Relaxed structures from a DFT study of these cases:
- Rh (Fm-3m)
- pseudomorphic Rh on Al(100)

They can include metastable forms and reference structures, such as a clean host or a free molecule. Learned potentials proposed many of the starting structures, and made any amorphous part.

Whole layers (Al9Rh), relaxed in r2SCAN+rVV10 with the first 2 atoms held:
10
Lattice="2.821 0 0 0 2.821 0 0 0 38" pbc="T T F"
Al 0 0 2
Al 1.411 1.411 3.995
Al 0 0 5.996
Al 1.411 1.411 7.987
Al 0 0 9.989
Al 1.411 1.411 11.985
Al 0 0 13.969
Al 1.411 1.411 16.006
Al 0 0 18.128
Rh 1.411 1.411 19.532

Whole layers (Al9Rh), relaxed in PBEsol with the first 2 atoms held:
10
Lattice="2.8386 0 0 0 2.8386 0 0 0 38.2364" pbc="T T F"
Al 0 0 2.012
Al 1.419 1.419 4.02
Al 0 0 6.029
Al 1.419 1.419 8.031
Al 0 0 10.044
Al 1.419 1.419 12.047
Al 0 0 14.04
Al 1.419 1.419 16.091
Al 0 0 18.227
Rh 1.419 1.419 19.609

Whole layers (Al9Rh), relaxed in rev-vdW-DF2 with the first 2 atoms held:
10
Lattice="2.8594 0 0 0 2.8594 0 0 0 38.5172" pbc="T T F"
Al 0 0 2.027
Al 1.43 1.43 4.049
Al 0 0 6.073
Al 1.43 1.43 8.088
Al 0 0 10.115
Al 1.43 1.43 12.13
Al 0 0 14.136
Al 1.43 1.43 16.207
Al 0 0 18.367
Rh 1.43 1.43 19.749

Whole layers (Al9Rh), relaxed in RPBE with the first 2 atoms held:
10
Lattice="2.8748 0 0 0 2.8748 0 0 0 38.725" pbc="T T F"
Al 0 0 2.038
Al 1.437 1.437 4.071
Al 0 0 6.106
Al 1.437 1.437 8.132
Al 0 0 10.169
Al 1.437 1.437 12.196
Al 0 0 14.212
Al 1.437 1.437 16.288
Al 0 0 18.456
Rh 1.437 1.437 19.866

Whole layers (Al9Rh2, net moment 1.6 μB), relaxed in r2SCAN+rVV10 with the first 2 atoms held:
11
Lattice="2.821 0 0 0 2.821 0 0 0 38" pbc="T T F"
Al 0 0 2
Al 1.411 1.411 3.995
Al 0 0 5.99
Al 1.411 1.411 7.974
Al 0 0 9.971
Al 1.411 1.411 11.957
Al 0 0 13.939
Al 1.411 1.411 15.973
Al 0 0 18.051
Rh 1.411 1.411 19.61
Rh 0 0 21.413

Whole layers (Al9Rh2, net moment 0.3 μB), relaxed in PBEsol with the first 2 atoms held:
11
Lattice="2.8386 0 0 0 2.8386 0 0 0 38.2364" pbc="T T F"
Al 0 0 2.012
Al 1.419 1.419 4.02
Al 0 0 6.021
Al 1.419 1.419 8.014
Al 0 0 10.016
Al 1.419 1.419 12.011
Al 0 0 13.994
Al 1.419 1.419 16.041
Al 0 0 18.121
Rh 1.419 1.419 19.68
Rh 0 0 21.429

Whole layers (Al9Rh2, net moment 0.8 μB), relaxed in rev-vdW-DF2 with the first 2 atoms held:
11
Lattice="2.8594 0 0 0 2.8594 0 0 0 38.5172" pbc="T T F"
Al 0 0 2.027
Al 1.43 1.43 4.049
Al 0 0 6.064
Al 1.43 1.43 8.069
Al 0 0 10.085
Al 1.43 1.43 12.09
Al 0 0 14.086
Al 1.43 1.43 16.152
Al 0 0 18.255
Rh 1.43 1.43 19.801
Rh 0 0 21.589

Whole layers (Al9Rh2, net moment 1.2 μB), relaxed in RPBE with the first 2 atoms held:
11
Lattice="2.8748 0 0 0 2.8748 0 0 0 38.725" pbc="T T F"
Al 0 0 2.038
Al 1.437 1.437 4.071
Al 0 0 6.098
Al 1.437 1.437 8.116
Al 0 0 10.145
Al 1.437 1.437 12.162
Al 0 0 14.174
Al 1.437 1.437 16.246
Al 0 0 18.366
Rh 1.437 1.437 19.929
Rh 0 0 21.76

Whole layers (Al9Rh3, net moment 2 μB), relaxed in r2SCAN+rVV10 with the first 2 atoms held:
12
Lattice="2.821 0 0 0 2.821 0 0 0 38" pbc="T T F"
Al 0 0 2
Al 1.411 1.411 3.995
Al 0 0 5.993
Al 1.411 1.411 7.978
Al 0 0 9.977
Al 1.411 1.411 11.968
Al 0 0 13.95
Al 1.411 1.411 15.986
Al 0 0 18.079
Rh 1.411 1.411 19.598
Rh 0 0 21.509
Rh 1.41 1.41 23.2

Whole layers (Al9Rh3), relaxed in PBEsol with the first 2 atoms held:
12
Lattice="2.8386 0 0 0 2.8386 0 0 0 38.2364" pbc="T T F"
Al 0 0 2.012
Al 1.419 1.419 4.02
Al 0 0 6.024
Al 1.419 1.419 8.019
Al 0 0 10.027
Al 1.419 1.419 12.024
Al 0 0 14.013
Al 1.419 1.419 16.063
Al 0 0 18.175
Rh 1.419 1.419 19.69
Rh 0 0 21.568
Rh 1.419 1.419 23.202

Whole layers (Al9Rh3), relaxed in rev-vdW-DF2 with the first 2 atoms held:
12
Lattice="2.8594 0 0 0 2.8594 0 0 0 38.5172" pbc="T T F"
Al 0 0 2.027
Al 1.43 1.43 4.049
Al 0 0 6.067
Al 1.43 1.43 8.075
Al 0 0 10.097
Al 1.43 1.43 12.105
Al 0 0 14.106
Al 1.43 1.43 16.175
Al 0 0 18.305
Rh 1.43 1.43 19.817
Rh 0 0 21.718
Rh 1.43 1.43 23.372

Whole layers (Al9Rh3), relaxed in RPBE with the first 2 atoms held:
12
Lattice="2.8748 0 0 0 2.8748 0 0 0 38.725" pbc="T T F"
Al 0 0 2.038
Al 1.437 1.437 4.071
Al 0 0 6.101
Al 1.437 1.437 8.121
Al 0 0 10.154
Al 1.437 1.437 12.175
Al 0 0 14.188
Al 1.437 1.437 16.264
Al 0 0 18.405
Rh 1.437 1.437 19.941
Rh 0 0 21.879
Rh 1.437 1.437 23.563

Whole layers (Al9Rh), relaxed in r2SCAN+rVV10 with the first 2 atoms held:
10
Lattice="2.821 0 0 0 2.821 0 0 0 38" pbc="T T F"
Al 0 0 2
Al 1.411 1.411 3.995
Al 0 0 5.985
Al 1.411 1.411 7.973
Al 0 0 9.969
Al 1.411 1.411 11.941
Al 0 0 13.949
Al 1.411 1.411 15.989
Rh 0 0 17.64
Al 1.411 1.411 19.213

Whole layers (Al9Rh), relaxed in PBEsol with the first 2 atoms held:
10
Lattice="2.8386 0 0 0 2.8386 0 0 0 38.2364" pbc="T T F"
Al 0 0 2.012
Al 1.419 1.419 4.02
Al 0 0 6.019
Al 1.419 1.419 8.019
Al 0 0 10.023
Al 1.419 1.419 12.005
Al 0 0 14.028
Al 1.419 1.419 16.077
Rh 0 0 17.716
Al 1.419 1.419 19.276

Whole layers (Al9Rh), relaxed in rev-vdW-DF2 with the first 2 atoms held:
10
Lattice="2.8594 0 0 0 2.8594 0 0 0 38.5172" pbc="T T F"
Al 0 0 2.027
Al 1.43 1.43 4.049
Al 0 0 6.063
Al 1.43 1.43 8.077
Al 0 0 10.094
Al 1.43 1.43 12.088
Al 0 0 14.129
Al 1.43 1.43 16.189
Rh 0 0 17.834
Al 1.43 1.43 19.407

Whole layers (Al9Rh), relaxed in RPBE with the first 2 atoms held:
10
Lattice="2.8748 0 0 0 2.8748 0 0 0 38.725" pbc="T T F"
Al 0 0 2.038
Al 1.437 1.437 4.071
Al 0 0 6.096
Al 1.437 1.437 8.122
Al 0 0 10.15
Al 1.437 1.437 12.157
Al 0 0 14.205
Al 1.437 1.437 16.28
Rh 0 0 17.948
Al 1.437 1.437 19.539
